Relaxed structures from a DFT study of these cases:
- the reaction Ga* + pyridine(g) → Ga(py)* (py = pyridine) at a top Ga atom (originally bonded to 3 F and 2 O) on fluorinated β-Ga2O3(010), with 11.6 F per nm²
- the reaction Ga(py)* + 3 F* → Ga vacancy + GaF3(py)(g) (py = pyridine) at a top Ga atom (originally bonded to 3 F and 2 O) on fluorinated β-Ga2O3(010), with 11.6 F per nm²
- the reaction Ga* + 3 F* → Ga vacancy + GaF3(g) at a top Ga atom (originally bonded to 3 F and 2 O) on fluorinated β-Ga2O3(010), with 11.6 F per nm²
- the reaction Ga* + 3 F* + pyridine(g) → Ga vacancy + GaF3(py)(g) (py = pyridine) at a top Ga atom (originally bonded to 3 F and 2 O) on fluorinated β-Ga2O3(010), with 11.6 F per nm²
- the vacancy left by removing a top Ga atom (originally bonded to 3 F and 2 O) and 3 F on fluorinated β-Ga2O3(010), with 11.6 F per nm²
- a top Ga atom (originally bonded to 3 F and 2 O) carrying 1 py (py = pyridine) on fluorinated β-Ga2O3(010), with 11.6 F per nm²

They can include metastable forms and reference structures, such as a clean host or a free molecule. Learned potentials proposed many of the starting structures, and made any amorphous part.

A slab (C5F32Ga48H5NO56), relaxed in r2SCAN+rVV10 with the first 48 atoms held:
147
Lattice="11.595 0 0 -2.9132 11.8541 0 0 0 30" pbc="T T F"
F 0.421 1.846 6.002
F 6.207 1.847 6.006
F 2.45 10.017 6.001
F 8.243 10.016 6
F 1.438 5.93 6.186
F 7.235 5.929 6.186
F 4.337 5.929 6.371
F 10.134 5.93 6.371
Ga 0.072 5.023 7.224
Ga 5.868 5.022 7.224
Ga 2.802 6.839 7.224
Ga 8.6 6.838 7.224
F 1.545 0.019 7.572
F 7.342 0.02 7.572
Ga 1.18 1.976 7.566
Ga 6.975 1.976 7.567
O 1.456 3.825 7.609
F 4.438 3.794 7.647
O 7.253 3.825 7.608
F 10.237 3.793 7.646
O 1.418 8.035 7.608
O 7.216 8.034 7.609
F -1.565 8.067 7.646
F 4.232 8.066 7.645
Ga 1.692 9.885 7.566
Ga 7.489 9.884 7.566
F 1.327 11.842 7.574
F 7.126 11.844 7.573
O 0.003 5.939 8.832
O 2.871 5.923 8.832
O 5.801 5.938 8.832
O 8.669 5.922 8.832
O 2.711 2.022 8.922
O 8.508 2.022 8.923
Ga 2.882 4.02 8.894
Ga 8.68 4.019 8.893
Ga -0.009 7.841 8.893
Ga 5.79 7.84 8.894
O 0.161 9.838 8.921
O 5.959 9.839 8.92
Ga 4.268 1.071 9.055
Ga 10.066 1.071 9.054
O 0.104 1.823 9.086
O 5.9 1.823 9.087
O 2.77 10.037 9.085
O 8.567 10.038 9.085
Ga -1.396 10.79 9.053
Ga 4.402 10.79 9.053
Ga -0.035 4.849 10.32
Ga 5.764 4.843 10.316
Ga 2.906 7.018 10.314
Ga 8.714 7.01 10.321
O 4.157 3.967 10.375
O 9.957 3.967 10.376
O -1.281 7.899 10.375
O 4.514 7.894 10.373
O 1.54 3.848 10.47
O 7.334 3.84 10.471
O 1.339 8.026 10.47
O 7.135 8.004 10.464
O 4.264 0.083 10.618
O 10.067 0.056 10.584
Ga 1.345 1.86 10.563
Ga 7.131 1.851 10.564
Ga 1.527 10.024 10.568
Ga 7.329 9.998 10.555
O -1.396 11.806 10.58
O 4.415 11.796 10.584
Ga 2.985 4.08 11.889
Ga 8.781 4.067 11.892
O 0.056 5.884 11.852
O 5.861 5.857 11.861
O 2.812 5.996 11.853
O 8.609 5.979 11.855
Ga -0.103 7.806 11.894
Ga 5.694 7.77 11.883
O 2.792 2.084 12.005
O 8.593 2.08 11.98
O 0.085 9.8 11.988
O 5.886 9.764 11.978
Ga 10.164 1.078 12.122
O 5.971 1.94 12.09
O 0.168 1.971 12.08
O 2.684 9.942 12.094
O 8.507 9.882 12.068
Ga -1.493 10.782 12.117
Ga 4.316 10.771 12.122
Ga 4.36 1.067 12.209
O 4.209 4.111 13.384
O 10.011 4.119 13.388
Ga 5.85 4.84 13.39
Ga 0.042 4.883 13.384
Ga 2.809 7.04 13.366
Ga 8.619 6.984 13.388
O -1.351 7.743 13.367
O 4.464 7.737 13.361
O 1.596 3.936 13.507
O 7.414 3.904 13.525
O 7.061 7.927 13.515
O 1.242 7.961 13.505
Ga 7.233 9.931 13.541
O 1.451 0.013 13.605
Ga 1.445 1.919 13.56
Ga 7.254 1.878 13.555
Ga 1.437 9.997 13.604
O 4.396 11.833 13.616
O 7.233 11.835 13.605
O 4.333 0.056 13.777
F 3.002 9.653 14.749
F 5.745 2.123 14.786
O 8.677 2.092 14.838
F -0.119 2.158 14.821
F 2.741 5.97 14.845
O -0.005 9.743 14.837
F 8.774 9.694 14.804
O 2.802 2.157 14.887
Ga 8.905 3.95 14.882
Ga 3.073 4.006 14.864
F 0.068 5.932 14.889
F 5.893 5.915 14.88
F 8.59 5.924 14.881
Ga -0.262 7.9 14.875
Ga 5.547 7.869 14.874
O 5.845 9.713 14.853
Ga 10.073 0.899 15.208
Ga -1.407 10.927 15.195
Ga 4.479 10.894 15.22
Ga 4.222 1.025 15.422
F 8.676 11.853 16.069
F 3.142 11.691 16.16
F -0.167 11.807 16.288
F 5.898 11.833 16.275
F 3.72 4.281 16.47
F 4.847 7.743 16.471
F -0.962 7.761 16.472
F 9.406 4.08 16.555
H 6.593 1.949 16.955
N 4.556 1.759 17.25
C 5.777 2.179 17.623
H 2.541 1.682 17.68
C 3.502 2.012 18.044
C 5.979 2.869 18.801
H 6.976 3.208 19.046
C 3.641 2.675 19.247
C 4.895 3.123 19.628
H 2.764 2.857 19.853
H 5.027 3.669 20.554

A slab (C5F32Ga48H5NO56), relaxed in r2SCAN+rVV10 with the first 48 atoms held:
147
Lattice="11.595 0 0 -2.9132 11.8541 0 0 0 30" pbc="T T F"
F 0.421 1.846 6.002
F 6.207 1.847 6.006
F 2.45 10.017 6.001
F 8.243 10.016 6
F 1.438 5.93 6.186
F 7.235 5.929 6.186
F 4.337 5.929 6.371
F 10.134 5.93 6.371
Ga 0.072 5.023 7.224
Ga 5.868 5.022 7.224
Ga 2.802 6.839 7.224
Ga 8.6 6.838 7.224
F 1.545 0.019 7.572
F 7.342 0.02 7.572
Ga 1.18 1.976 7.566
Ga 6.975 1.976 7.567
O 1.456 3.825 7.609
F 4.438 3.794 7.647
O 7.253 3.825 7.608
F 10.237 3.793 7.646
O 1.418 8.035 7.608
O 7.216 8.034 7.609
F -1.565 8.067 7.646
F 4.232 8.066 7.645
Ga 1.692 9.885 7.566
Ga 7.489 9.884 7.566
F 1.327 11.842 7.574
F 7.126 11.844 7.573
O 0.003 5.939 8.832
O 2.871 5.923 8.832
O 5.801 5.938 8.832
O 8.669 5.922 8.832
O 2.711 2.022 8.922
O 8.508 2.022 8.923
Ga 2.882 4.02 8.894
Ga 8.68 4.019 8.893
Ga -0.009 7.841 8.893
Ga 5.79 7.84 8.894
O 0.161 9.838 8.921
O 5.959 9.839 8.92
Ga 4.268 1.071 9.055
Ga 10.066 1.071 9.054
O 0.104 1.823 9.086
O 5.9 1.823 9.087
O 2.77 10.037 9.085
O 8.567 10.038 9.085
Ga -1.396 10.79 9.053
Ga 4.402 10.79 9.053
Ga -0.035 4.849 10.32
Ga 5.764 4.843 10.317
Ga 2.906 7.018 10.314
Ga 8.714 7.011 10.321
O 4.156 3.968 10.375
O 9.956 3.967 10.375
O -1.281 7.9 10.374
O 4.514 7.894 10.374
O 1.54 3.848 10.47
O 7.334 3.84 10.471
O 1.339 8.027 10.47
O 7.135 8.004 10.464
O 4.264 0.083 10.618
O 10.067 0.056 10.584
Ga 1.345 1.86 10.563
Ga 7.131 1.851 10.563
Ga 1.527 10.024 10.568
Ga 7.329 9.998 10.555
O -1.396 11.806 10.58
O 4.415 11.796 10.584
Ga 2.984 4.08 11.89
Ga 8.782 4.067 11.891
O 0.055 5.885 11.851
O 5.861 5.856 11.862
O 2.811 5.997 11.853
O 8.609 5.979 11.854
Ga -0.103 7.807 11.894
Ga 5.695 7.77 11.884
O 2.792 2.084 12.005
O 8.593 2.08 11.979
O 0.085 9.801 11.988
O 5.887 9.764 11.978
Ga 10.165 1.078 12.122
O 5.972 1.94 12.088
O 0.168 1.971 12.079
O 2.684 9.943 12.094
O 8.507 9.882 12.068
Ga -1.493 10.782 12.117
Ga 4.316 10.771 12.123
Ga 4.36 1.067 12.209
O 4.207 4.112 13.385
O 10.011 4.119 13.387
Ga 5.85 4.839 13.391
Ga 0.041 4.884 13.383
Ga 2.809 7.041 13.366
Ga 8.62 6.984 13.388
O -1.351 7.743 13.366
O 4.464 7.736 13.362
O 1.596 3.936 13.506
O 7.414 3.904 13.524
O 7.061 7.927 13.515
O 1.242 7.962 13.505
Ga 7.232 9.931 13.541
O 1.45 0.014 13.605
Ga 1.444 1.919 13.559
Ga 7.255 1.878 13.553
Ga 1.437 9.998 13.605
O 4.396 11.833 13.616
O 7.233 11.835 13.605
O 4.332 0.057 13.777
F 3.002 9.654 14.75
F 5.743 2.125 14.78
O 8.676 2.092 14.838
F -0.119 2.159 14.82
F 2.742 5.971 14.845
O -0.006 9.743 14.838
F 8.774 9.694 14.804
O 2.802 2.158 14.886
Ga 8.905 3.949 14.881
Ga 3.072 4.007 14.866
F 0.068 5.933 14.888
F 5.893 5.912 14.883
F 8.591 5.924 14.881
Ga -0.263 7.901 14.875
Ga 5.547 7.868 14.875
O 5.845 9.713 14.853
Ga 10.073 0.899 15.208
Ga -1.407 10.928 15.196
Ga 4.479 10.894 15.22
Ga 4.222 1.027 15.422
F 11.59 -0.001 16.07
F 3.143 11.695 16.16
F -0.166 11.809 16.287
F 5.898 11.833 16.275
F 3.71 4.281 16.475
F 4.846 7.743 16.471
F -0.964 7.758 16.471
F 9.406 4.08 16.554
H 6.592 1.985 16.927
N 4.561 1.765 17.247
C 5.782 2.195 17.609
H 2.552 1.663 17.701
C 3.514 2.002 18.054
C 5.992 2.876 18.791
H 6.989 3.219 19.028
C 3.659 2.66 19.259
C 4.915 3.113 19.632
H 2.788 2.832 19.875
H 5.051 3.652 20.561

A molecule (C5F3GaH5N), relaxed in r2SCAN+rVV10:
15
C5F3GaH5N
Ga -2.479 0.11 0.581
F -2.915 -1.529 1.007
F -2.436 1.222 1.937
F -3.139 0.665 -0.946
N -0.529 0.032 0.121
C -0.148 -0.201 -1.142
C 1.187 -0.28 -1.489
C 2.147 -0.11 -0.501
C 1.743 0.138 0.804
C 0.39 0.204 1.082
H -0.95 -0.308 -1.863
H 1.464 -0.468 -2.517
H 3.2 -0.167 -0.745
H 2.461 0.281 1.6
H 0.003 0.409 2.072
